Relaxed surfaces of SiZnAg2Se4 (I222)

Miller indices refer to the conventional cell with roughly a = 8.5 Å, b = 6.8 Å, c = 6.2 Å. A slab's termination, or an adsorbate's site, needn't be the most stable one. Unless it was free, the lattice is the bulk crystal's, which may come from another functional.

A (100) slab (6 Ag, 12 Se, 3 Si and 3 Zn atoms), relaxed in r2SCAN+rVV10:
24
Lattice="6.1524 0 0 0 6.8859 0 0 0 25.6087" pbc="T T F"
Se 1.381 1.317 7.168
Se 4.772 5.569 7.168
Si 0 0 8.442
Zn 3.076 0 8.388
Ag 1.495 3.307 8.758
Ag 4.657 3.579 8.758
Se 4.727 1.238 9.77
Se 1.425 5.648 9.77
Se 1.666 2.178 11.503
Se 4.486 4.708 11.503
Ag 1.568 0 12.804
Ag 4.585 0 12.804
Zn 0 3.443 12.804
Si 3.076 3.443 12.804
Se 4.486 2.178 14.106
Se 1.666 4.708 14.106
Se 1.425 1.238 15.839
Se 4.727 5.648 15.839
Ag 4.657 3.307 16.85
Ag 1.495 3.579 16.85
Si 0 0 17.167
Zn 3.076 0 17.221
Se 4.772 1.317 18.441
Se 1.381 5.569 18.441

A (001) slab with Se2 beyond the crystal's formula (16 Ag, 34 Se, 8 Si and 8 Zn atoms), relaxed in r2SCAN+rVV10:
66
Lattice="8.5961 0 0 0 13.7718 0 0 0 26.9653" pbc="T T F"
Se 8.276 13.326 6.624
Se 5.514 2.235 7.075
Se 7.706 8.495 7.135
Ag 5.789 13.069 7.175
Se 3.562 11.761 7.302
Ag 8.06 10.961 7.356
Se 5.417 8.372 7.896
Si 4.482 10.343 8.766
Si 4.718 2.985 8.874
Zn 8.503 13.645 8.874
Zn 8.531 7.459 9.123
Ag 3.707 13.424 9.408
Se 3.094 2.099 10.127
Se 5.633 4.683 10.083
Se 2.972 9.144 10.095
Ag 4.322 6.937 10.251
Se 5.667 11.569 10.297
Se 1.217 5.789 10.391
Ag 8.182 10.408 10.427
Se 7.357 1.286 10.493
Se 1.231 12.397 10.548
Ag 8.402 3.63 10.554
Se 7.11 8.101 10.957
Zn 4.39 3.395 11.812
Zn 4.302 10.285 11.9
Si 8.589 13.763 11.929
Si 0.049 6.866 12.088
Se 1.349 1.2 13.309
Se 3.136 4.781 13.438
Ag 4.356 6.98 13.425
Se 1.384 8.144 13.44
Ag 0.171 10.406 13.378
Se 7.312 12.519 13.39
Se 5.682 2.185 13.526
Ag 0.058 3.349 13.54
Se 7.434 5.548 13.528
Se 3.014 11.582 13.575
Ag 4.469 13.695 13.588
Se 5.647 9.129 13.657
Si 4.347 3.463 14.877
Si 4.291 10.338 15.036
Zn 0.004 0.044 15.066
Zn 0.092 6.934 15.154
Se 2.812 2.227 16.008
Ag 4.104 6.699 16.411
Se 5.529 11.703 16.418
Se 3.059 9.043 16.472
Ag 3.884 13.693 16.538
Se 5.515 4.539 16.574
Ag 0.024 3.392 16.714
Se 1.369 12.532 16.668
Se 7.392 8.23 16.839
Se 7.27 1.185 16.87
Se 1.335 5.646 16.882
Ag 8.006 10.677 17.557
Zn 4.233 2.87 17.843
Si 0.42 7.344 18.092
Zn 4.205 10.456 18.091
Si 0.184 13.758 18.199
Se 1.119 1.957 19.069
Ag 3.762 13.14 19.609
Se 7.86 12.34 19.664
Se 3.408 1.834 19.83
Ag 1.49 11.032 19.79
Se 1.215 8.094 19.89
Se 3.977 10.774 20.341

A (001) slab with Ag2Se2 beyond the crystal's formula (18 Ag, 34 Se, 8 Si and 8 Zn atoms), relaxed in r2SCAN+rVV10:
68
Lattice="8.5961 0 0 0 13.7718 0 0 0 26.9653" pbc="T T F"
Se 0.58 7.754 6.756
Se 7.756 12.515 6.888
Ag 2.996 8.176 7.093
Se 5.821 2.138 7.2
Ag 8.367 10.107 7.226
Se 3.27 11.713 7.323
Ag 5.308 13.346 7.405
Se 5.425 8.746 7.535
Si 4.327 10.286 8.769
Si 4.896 2.913 8.964
Zn 0.45 7.23 8.982
Zn 8.223 13.223 9.013
Ag 3.144 13.478 9.215
Ag 4.755 7.143 9.729
Se 3.145 2.138 10.081
Se 5.701 4.68 10.101
Ag 7.952 10.54 10.242
Se 5.51 11.668 10.224
Se 3.015 9.097 10.274
Se 7.442 1.246 10.478
Ag 8.498 3.58 10.507
Se 1.437 5.618 10.568
Se 7.368 8.035 10.599
Se 1.25 12.31 10.686
Zn 4.408 3.46 11.858
Zn 4.332 10.353 11.917
Si 0.053 0.023 11.987
Si 0.133 6.85 12.006
Ag 0.066 10.359 13.25
Se 7.31 12.528 13.343
Se 1.394 1.245 13.372
Se 7.424 5.608 13.441
Se 1.374 8.166 13.431
Se 5.672 2.163 13.535
Ag 0.011 3.367 13.49
Se 3.126 4.721 13.524
Ag 4.309 6.962 13.475
Se 5.693 9.084 13.593
Se 3.012 11.573 13.623
Ag 4.364 13.742 13.715
Si 4.431 3.479 14.959
Si 4.351 10.306 14.979
Zn 0.034 13.747 15.048
Zn 0.11 6.869 15.108
Se 5.548 11.791 16.279
Se 3.07 2.294 16.367
Se 5.735 4.711 16.397
Ag 4.2 6.749 16.458
Se 3.144 9.082 16.488
Se 7.313 1.232 16.691
Se 1.212 12.432 16.742
Ag 3.654 13.56 16.723
Se 1.403 5.649 16.864
Se 7.443 8.19 16.884
Ag 0.457 3.186 17.237
Ag 7.442 10.623 17.75
Zn 4.748 3.099 17.983
Si 0.598 7.416 18.001
Zn 3.925 10.878 17.953
Si 0.029 0.043 18.197
Se 1.127 1.583 19.43
Ag 1.01 10.755 19.56
Se 7.568 12.388 19.643
Ag 4.069 0.222 19.739
Se 1.523 8.19 19.765
Ag 7.294 2.153 19.872
Se 3.458 11.585 20.077
Se 4.878 2.575 20.21

A (001) slab with Ag2Se2 beyond the crystal's formula (18 Ag, 34 Se, 8 Si and 8 Zn atoms), relaxed in r2SCAN+rVV10:
68
Lattice="8.5961 0 0 0 13.7718 0 0 0 26.9653" pbc="T T F"
Se 0.592 7.757 6.758
Se 7.732 12.494 6.873
Ag 3.008 8.195 7.098
Se 5.787 2.133 7.197
Ag 8.213 10.055 7.236
Se 3.245 11.721 7.361
Ag 5.303 13.33 7.39
Se 5.443 8.77 7.539
Si 4.332 10.308 8.778
Si 4.88 2.918 8.965
Zn 0.469 7.221 8.982
Zn 8.234 13.196 8.992
Ag 3.179 13.486 9.263
Ag 4.803 7.151 9.719
Se 3.141 2.151 10.105
Se 5.712 4.675 10.101
Ag 7.931 10.546 10.248
Se 5.504 11.688 10.24
Se 3.042 9.081 10.278
Se 7.46 1.235 10.452
Ag 8.479 3.589 10.495
Se 1.448 5.609 10.567
Se 7.387 8.034 10.596
Se 1.252 12.292 10.682
Zn 4.418 3.465 11.862
Zn 4.341 10.346 11.928
Si 0.06 0.019 11.972
Si 0.148 6.843 12.005
Ag 0.078 10.363 13.239
Se 7.317 12.531 13.338
Se 1.4 1.244 13.358
Se 7.435 5.605 13.436
Se 1.383 8.166 13.429
Se 5.681 2.162 13.537
Ag 8.587 3.349 13.476
Se 3.137 4.724 13.529
Ag 4.289 6.98 13.489
Se 5.698 9.085 13.608
Se 3.019 11.569 13.628
Ag 4.376 13.737 13.726
Si 4.446 3.485 14.961
Si 4.358 10.31 14.993
Zn 0.043 13.754 15.037
Zn 0.12 6.864 15.103
Se 5.55 11.808 16.283
Se 3.089 2.294 16.369
Se 5.746 4.72 16.399
Ag 4.181 6.74 16.47
Se 3.162 9.094 16.514
Se 7.34 1.248 16.687
Se 1.206 12.413 16.726
Ag 3.633 13.555 16.717
Se 1.414 5.654 16.865
Se 7.439 8.178 16.86
Ag 0.505 3.178 17.246
Ag 7.477 10.615 17.702
Zn 4.767 3.108 17.984
Si 0.582 7.411 18
Zn 3.936 10.904 17.973
Si 0.034 0.021 18.188
Se 1.145 1.559 19.426
Ag 1.005 10.771 19.575
Se 7.543 12.38 19.604
Ag 3.914 0.273 19.729
Se 1.488 8.195 19.768
Ag 7.306 2.134 19.867
Se 3.434 11.607 20.092
Se 4.89 2.572 20.208

A (001) slab with Ag2Se4 beyond the crystal's formula (8 Ag, 16 Se, 3 Si and 3 Zn atoms, net moment 1 μB), relaxed in r2SCAN+rVV10:
30
Lattice="6.8859 0 0 0 8.5961 0 0 0 23.8891" pbc="T T F"
Se 0.851 7.964 6.783
Se 5.872 1.016 6.916
Ag 3.237 0.534 7.331
Se 2.344 3.005 7.346
Ag 6.709 3.47 7.586
Se 5.034 5.384 7.598
Si 3.542 4.226 8.814
Zn 0.031 8.561 8.93
Se 2.187 5.574 10.144
Ag 3.51 0.135 10.435
Se 4.676 2.946 10.385
Ag 6.839 4.343 10.364
Se 5.616 7.286 10.536
Se 1.261 1.332 10.557
Si 0.007 0 11.945
Zn 3.304 4.298 11.945
Se 1.261 7.264 13.332
Se 5.616 1.31 13.354
Ag 6.839 4.253 13.525
Se 4.676 5.65 13.504
Ag 3.51 8.461 13.454
Se 2.187 3.023 13.745
Zn 0.031 0.035 14.959
Si 3.542 4.37 15.075
Se 5.034 3.212 16.291
Ag 6.709 5.126 16.303
Se 2.344 5.591 16.543
Ag 3.237 8.062 16.558
Se 5.872 7.58 16.973
Se 0.851 0.632 17.106

A (001) slab with Ag2Se4 beyond the crystal's formula (14 Ag, 28 Se, 6 Si and 6 Zn atoms, net moment 1.7 μB), relaxed in r2SCAN+rVV10:
54
Lattice="8.5961 0 0 0 13.7718 0 0 0 23.8891" pbc="T T F"
Se 0.824 8.014 6.876
Se 7.772 12.644 6.876
Se 5.518 2.101 7.272
Se 3.078 4.785 7.272
Se 5.06 9.335 7.26
Ag 0 10.329 7.33
Se 3.537 11.323 7.26
Ag 3.315 7.333 7.51
Ag 5.281 13.325 7.51
Si 4.298 3.443 8.589
Zn 0.223 7.286 8.944
Zn 8.373 13.371 8.944
Si 4.298 10.329 9.171
Se 2.951 2.207 10.05
Se 5.646 4.679 10.05
Ag 4.447 0.151 10.299
Ag 4.149 6.735 10.299
Ag 0 10.329 10.389
Se 7.371 1.21 10.504
Ag 0 3.443 10.467
Se 1.225 5.676 10.504
Se 3.009 9.04 10.496
Se 5.587 11.618 10.496
Se 7.202 8.191 10.562
Se 1.394 12.467 10.562
Zn 4.298 3.443 11.658
Si 0.1 0 11.945
Si 8.496 6.886 11.945
Zn 4.298 10.329 12.231
Se 1.394 1.305 13.327
Se 7.202 5.581 13.327
Se 5.587 2.154 13.393
Se 3.009 4.732 13.393
Se 1.225 8.096 13.386
Ag 0 10.329 13.422
Se 7.371 12.562 13.386
Ag 0 3.443 13.5
Ag 4.149 7.037 13.59
Ag 4.447 13.621 13.59
Se 5.646 9.093 13.839
Se 2.951 11.565 13.839
Si 4.298 3.443 14.718
Zn 8.373 0.4 14.946
Zn 0.223 6.485 14.946
Si 4.298 10.329 15.3
Ag 5.281 0.447 16.38
Ag 3.315 6.439 16.38
Se 3.537 2.449 16.63
Ag 0 3.443 16.559
Se 5.06 4.437 16.63
Se 3.078 8.987 16.617
Se 5.518 11.671 16.617
Se 7.772 1.128 17.013
Se 0.824 5.758 17.013

A (001) slab with Ag4Se12Si4 beyond the crystal's formula (16 Ag, 36 Se, 10 Si and 6 Zn atoms, net moment 2.6 μB), relaxed in r2SCAN+rVV10:
68
Lattice="8.5961 0 0 0 13.7718 0 0 0 29.7152" pbc="T T F"
Se 7.523 8.091 7.037
Se 1.073 12.567 7.037
Ag 0 10.329 7.34
Si 8.211 7.336 8.929
Si 0.385 13.322 8.929
Se 1.255 1.297 9.968
Se 7.341 5.589 9.968
Se 1.318 8.147 10.123
Se 7.278 12.511 10.123
Se 5.582 9.093 10.339
Ag 0 10.329 10.325
Se 3.014 11.565 10.339
Se 5.486 2.084 10.445
Se 3.11 4.802 10.445
Ag 3.812 0.188 10.491
Ag 4.784 6.698 10.491
Si 4.298 10.329 11.713
Zn 8.566 0.155 11.753
Si 4.298 3.443 11.777
Zn 0.03 6.731 11.753
Se 2.958 2.213 13.236
Se 5.638 4.673 13.236
Se 3.011 9.047 13.158
Se 5.585 11.611 13.158
Ag 4.28 0.024 13.328
Ag 4.316 6.861 13.328
Ag 0 10.329 13.302
Se 7.333 8.109 13.389
Se 1.264 12.548 13.389
Se 7.255 1.294 13.477
Ag 0 3.443 13.495
Se 1.341 5.592 13.477
Zn 4.298 10.329 14.816
Si 8.572 0 14.858
Zn 4.298 3.443 14.899
Si 0.025 6.886 14.858
Se 1.341 8.18 16.239
Ag 0 10.329 16.22
Se 7.255 12.478 16.239
Se 1.264 1.223 16.326
Se 7.333 5.663 16.326
Ag 0 3.443 16.414
Ag 4.316 6.91 16.387
Ag 4.28 13.747 16.387
Se 5.638 9.099 16.479
Se 2.958 11.559 16.479
Se 5.585 2.161 16.557
Se 3.011 4.725 16.557
Si 4.298 10.329 17.939
Si 4.298 3.443 18.002
Zn 0.03 7.041 17.962
Zn 8.566 13.617 17.962
Ag 4.784 7.074 19.224
Ag 3.812 13.584 19.224
Se 3.11 8.97 19.27
Se 5.486 11.688 19.27
Se 3.014 2.207 19.377
Ag 0 3.443 19.391
Se 5.582 4.679 19.377
Se 7.278 1.261 19.592
Se 1.318 5.625 19.592
Se 7.341 8.183 19.747
Se 1.255 12.475 19.747
Si 0.385 0.45 20.786
Si 8.211 6.436 20.786
Ag 0 3.443 22.375
Se 1.073 1.205 22.678
Se 7.523 5.681 22.678

A (001) slab with Ag4Se8Si2 beyond the crystal's formula (8 Ag, 16 Se, 4 Si and 2 Zn atoms, net moment 0.9 μB), relaxed in r2SCAN+rVV10:
30
Lattice="6.8859 0 0 0 8.5961 0 0 0 26.639" pbc="T T F"
Se 1.301 1.261 7.411
Se 5.585 7.335 7.411
Ag 3.443 0 7.578
Si 0 0 8.733
Se 5.634 1.337 10.163
Se 1.252 7.259 10.163
Ag 3.443 0 10.387
Se 2.128 2.941 10.4
Se 4.758 5.655 10.4
Ag 0 4.298 10.456
Si 3.443 4.298 11.654
Zn 0 0 11.824
Se 4.707 3.013 13.142
Se 2.179 5.583 13.142
Ag 0 4.298 13.283
Ag 3.443 0 13.356
Se 1.264 1.285 13.497
Se 5.622 7.311 13.497
Zn 3.443 4.298 14.815
Si 0 0 14.985
Ag 3.443 0 16.183
Se 5.571 1.357 16.239
Se 1.315 7.239 16.239
Ag 0 4.298 16.252
Se 2.191 2.961 16.476
Se 4.695 5.635 16.476
Si 3.443 4.298 17.906
Ag 0 4.298 19.061
Se 4.744 3.037 19.228
Se 2.142 5.559 19.228
